Relaxed structures from a DFT study of one Sb atom on free-standing pristine monolayer 1T-TiS2

They can include metastable forms and reference structures, such as a clean host or a free molecule. Learned potentials proposed many of the starting structures, and made any amorphous part.

A slab (S32SbTi16), relaxed in r2SCAN+rVV10:
49
Lattice="13.645 0 0 -6.8225 11.8169 0 0 0 17" pbc="T T F"
S 4.306 2.481 6.396
S 7.668 2.466 6.415
S 11.033 2.485 6.388
S -0.854 5.415 6.421
S 2.56 5.414 6.422
S 5.974 5.368 6.395
S 9.372 5.367 6.394
S 7.679 8.322 6.366
S 0.852 8.374 6.42
S -4.225 11.343 6.371
S 5.927 11.349 6.373
S -0.817 11.358 6.394
S 2.512 11.363 6.386
S 0.85 2.427 6.484
S -2.579 8.382 6.471
S 4.293 8.39 6.481
Ti 7.666 10.338 7.53
Ti 2.701 1.537 7.775
Ti 12.633 1.558 7.778
Ti 0.845 4.436 7.818
Ti 5.99 7.229 7.774
Ti 9.384 7.229 7.787
Ti -0.85 7.385 7.823
Ti 2.557 7.395 7.813
Ti 0.846 10.335 7.85
Ti -2.424 10.417 7.787
Ti 4.115 10.441 7.777
Ti 6.022 1.5 7.877
Ti 9.322 1.51 7.871
Ti -2.558 4.438 7.852
Ti 4.249 4.439 7.851
Ti 7.68 4.374 7.876
S 0.849 0.519 9.222
S -0.865 3.443 9.247
S 2.569 3.439 9.238
S -2.568 6.398 9.25
S 0.852 6.402 9.24
S 4.275 6.396 9.236
S -4.238 9.338 9.228
S 5.943 9.341 9.221
S -0.855 9.365 9.25
S 2.555 9.368 9.244
S 4.275 0.498 9.252
S 7.67 0.491 9.286
S 11.065 0.504 9.253
S 5.965 3.449 9.277
S 9.38 3.451 9.287
S 7.675 6.389 9.25
Sb 7.671 10.34 10.634

A slab (S32SbTi16), relaxed in r2SCAN+rVV10:
49
Lattice="13.645 0 0 -6.8225 11.8169 0 0 0 17" pbc="T T F"
S 4.293 2.493 6.347
S 7.616 2.495 6.338
S 5.959 5.375 6.346
S 0.869 2.452 6.416
S 11.064 2.456 6.423
S -0.855 5.42 6.4
S 2.559 5.416 6.389
S 9.386 5.421 6.397
S -2.556 8.369 6.411
S 0.848 8.37 6.4
S 4.281 8.363 6.417
S 7.671 8.357 6.417
S -4.254 11.336 6.417
S -0.856 11.318 6.397
S 2.551 11.347 6.422
S 5.975 11.322 6.508
Ti -0.856 1.595 7.726
Ti -5.873 10.285 7.739
Ti 4.159 10.286 7.725
Ti 5.957 1.48 7.839
Ti 2.747 1.555 7.762
Ti 9.164 1.601 7.759
Ti 4.263 4.432 7.842
Ti 7.668 4.438 7.839
Ti 0.859 4.459 7.795
Ti 11.061 4.458 7.813
Ti 5.998 7.182 7.759
Ti -4.238 7.356 7.825
Ti -0.847 7.383 7.794
Ti 2.537 7.366 7.795
Ti -2.521 10.331 7.824
Ti 0.817 10.35 7.814
S 4.261 0.492 9.242
S 7.663 0.501 9.235
S 2.57 3.446 9.215
S -0.85 3.453 9.22
S 5.96 3.453 9.242
S 9.367 3.453 9.235
S -2.555 6.401 9.239
S 0.85 6.403 9.225
S 4.271 6.392 9.214
S 7.673 6.402 9.24
S -4.263 9.354 9.234
S -0.852 9.352 9.239
S 2.554 9.351 9.22
S 0.884 0.512 9.311
S 11.05 0.513 9.314
S 5.968 9.318 9.311
Sb 5.961 11.329 10.662

A slab (S32SbTi16), relaxed in r2SCAN+rVV10:
49
Lattice="13.645 0 0 -6.8225 11.8169 0 0 0 17" pbc="T T F"
S 0.792 2.496 6.262
S 4.266 2.487 6.259
S 7.657 2.479 6.306
S 11.038 2.482 6.307
S -0.896 5.424 6.305
S 2.529 5.429 6.272
S 5.946 5.423 6.302
S 9.352 5.396 6.33
S -2.602 8.304 6.289
S 7.656 8.302 6.291
S 0.814 8.368 6.299
S 4.233 8.373 6.3
S -4.293 11.288 6.285
S 2.524 11.335 6.323
S -0.911 11.337 6.361
S 5.97 11.339 6.375
Ti 2.53 1.477 7.52
Ti -2.597 10.172 7.646
Ti 7.63 10.178 7.645
Ti 6.003 1.569 7.704
Ti 12.67 1.567 7.692
Ti 0.841 4.421 7.7
Ti 4.205 4.434 7.703
Ti -0.839 7.332 7.714
Ti 5.894 7.326 7.722
Ti 2.521 7.384 7.678
Ti 0.803 10.347 7.71
Ti 4.219 10.325 7.722
Ti 9.34 1.465 7.772
Ti 7.637 4.438 7.755
Ti 11.044 4.453 7.758
Ti 9.34 7.317 7.774
S 0.819 0.454 9.124
S 4.226 0.461 9.118
S 7.633 0.497 9.14
S 11.051 0.504 9.133
S -0.886 3.44 9.146
S 2.519 3.428 9.088
S 0.827 6.393 9.129
S 4.208 6.39 9.133
S -4.301 9.326 9.123
S -0.906 9.341 9.114
S 2.52 9.347 9.119
S 5.943 9.338 9.114
S 5.928 3.446 9.151
S 9.338 3.449 9.155
S -2.579 6.385 9.164
S 7.613 6.39 9.162
Sb 2.515 1.092 10.741

A slab (S32SbTi16), relaxed in r2SCAN+rVV10:
49
Lattice="13.645 0 0 -6.8225 11.8169 0 0 0 17" pbc="T T F"
S 5.925 10.925 6.213
S -4.014 11.095 6.312
S 7.75 7.734 6.415
S 4.155 8.031 6.621
S -2.411 8.199 6.796
S 5.921 5.132 6.996
S 0.862 8.373 6.978
S -0.747 11.474 6.969
S 9.5 5.135 7.116
S 2.602 11.579 7.142
S 2.437 5.274 7.243
Ti -5.711 9.891 7.156
S 7.754 2.41 7.3
S -0.823 5.258 7.334
S 4.03 2.401 7.423
Ti 4.254 9.986 7.702
S 0.817 2.416 7.823
S 11.289 2.373 7.814
Ti -2.569 10.307 8.006
Ti 6.027 7.206 8.088
Ti 9.415 7.258 8.182
Ti 2.512 7.329 8.406
Ti -0.854 7.494 8.391
Ti 0.927 10.367 8.408
Sb 6.81 11.802 8.499
Ti 5.892 1.454 8.584
Ti 7.672 4.323 8.6
Ti 4.304 4.487 8.589
Ti -2.596 4.56 8.808
Ti 0.79 4.612 8.906
Ti 9.396 1.514 8.988
S -4.469 9.447 9.172
S 5.991 9.401 9.187
Ti 2.555 1.831 9.302
S 2.781 9.416 9.576
S 7.643 6.561 9.657
S -0.936 9.41 9.691
S 4.217 0.239 9.848
Ti -1.098 1.932 9.827
S 4.381 6.544 9.751
S -2.682 6.684 9.873
S 7.567 0.348 10.021
S 5.957 3.446 10.016
S 0.895 6.688 9.998
S 9.231 3.619 10.195
S 2.663 3.791 10.376
S -0.933 4.086 10.578
S 10.844 0.722 10.668
S 0.892 0.892 10.787

A slab (S32SbTi16, net moment 1 μB), relaxed in r2SCAN+rVV10:
49
Lattice="13.645 0 0 -6.8225 11.8169 0 0 0 17" pbc="T T F"
S 4.75 10.642 6.269
Sb 6.692 11.764 6.919
S 4.234 8.123 7.635
S 2.31 11.456 7.635
S 7.638 2.508 7.786
S 11.185 2.489 7.783
S -0.81 5.443 7.838
S 2.547 5.367 7.831
S 5.973 5.397 7.786
S 9.376 5.434 7.771
S -2.533 8.429 7.839
S 0.834 8.383 7.779
S 7.729 8.477 7.782
S -0.92 11.372 7.832
S 0.884 2.496 7.897
S 4.26 2.482 7.878
S -4.236 11.37 7.898
Ti 4.292 10.377 8.594
Ti 9.382 1.518 9.127
Ti 5.99 7.392 9.129
Ti -2.582 4.506 9.194
Ti 7.686 4.457 9.209
Ti -4.23 7.362 9.195
Ti -0.856 7.406 9.186
Ti 2.585 7.443 9.177
Ti 0.897 10.362 9.177
Ti 2.562 1.498 9.344
Ti 5.979 1.518 9.267
Ti 4.286 4.444 9.268
Ti 0.918 4.557 9.314
Ti -2.436 10.368 9.317
Ti -0.85 1.712 9.4
Ti -5.784 10.258 9.4
S 11.121 0.355 10.316
S 5.849 9.491 10.311
S 2.685 9.451 10.398
S 7.744 0.521 10.599
S 9.39 3.452 10.587
S -2.541 6.435 10.628
S 7.664 6.441 10.589
S 4.303 6.483 10.6
S 0.848 0.514 10.661
S 4.317 0.523 10.709
S -0.868 3.545 10.73
S 2.591 3.514 10.708
S 5.998 3.486 10.659
S 0.884 6.476 10.654
S -4.207 9.328 10.731
S -0.791 9.38 10.656
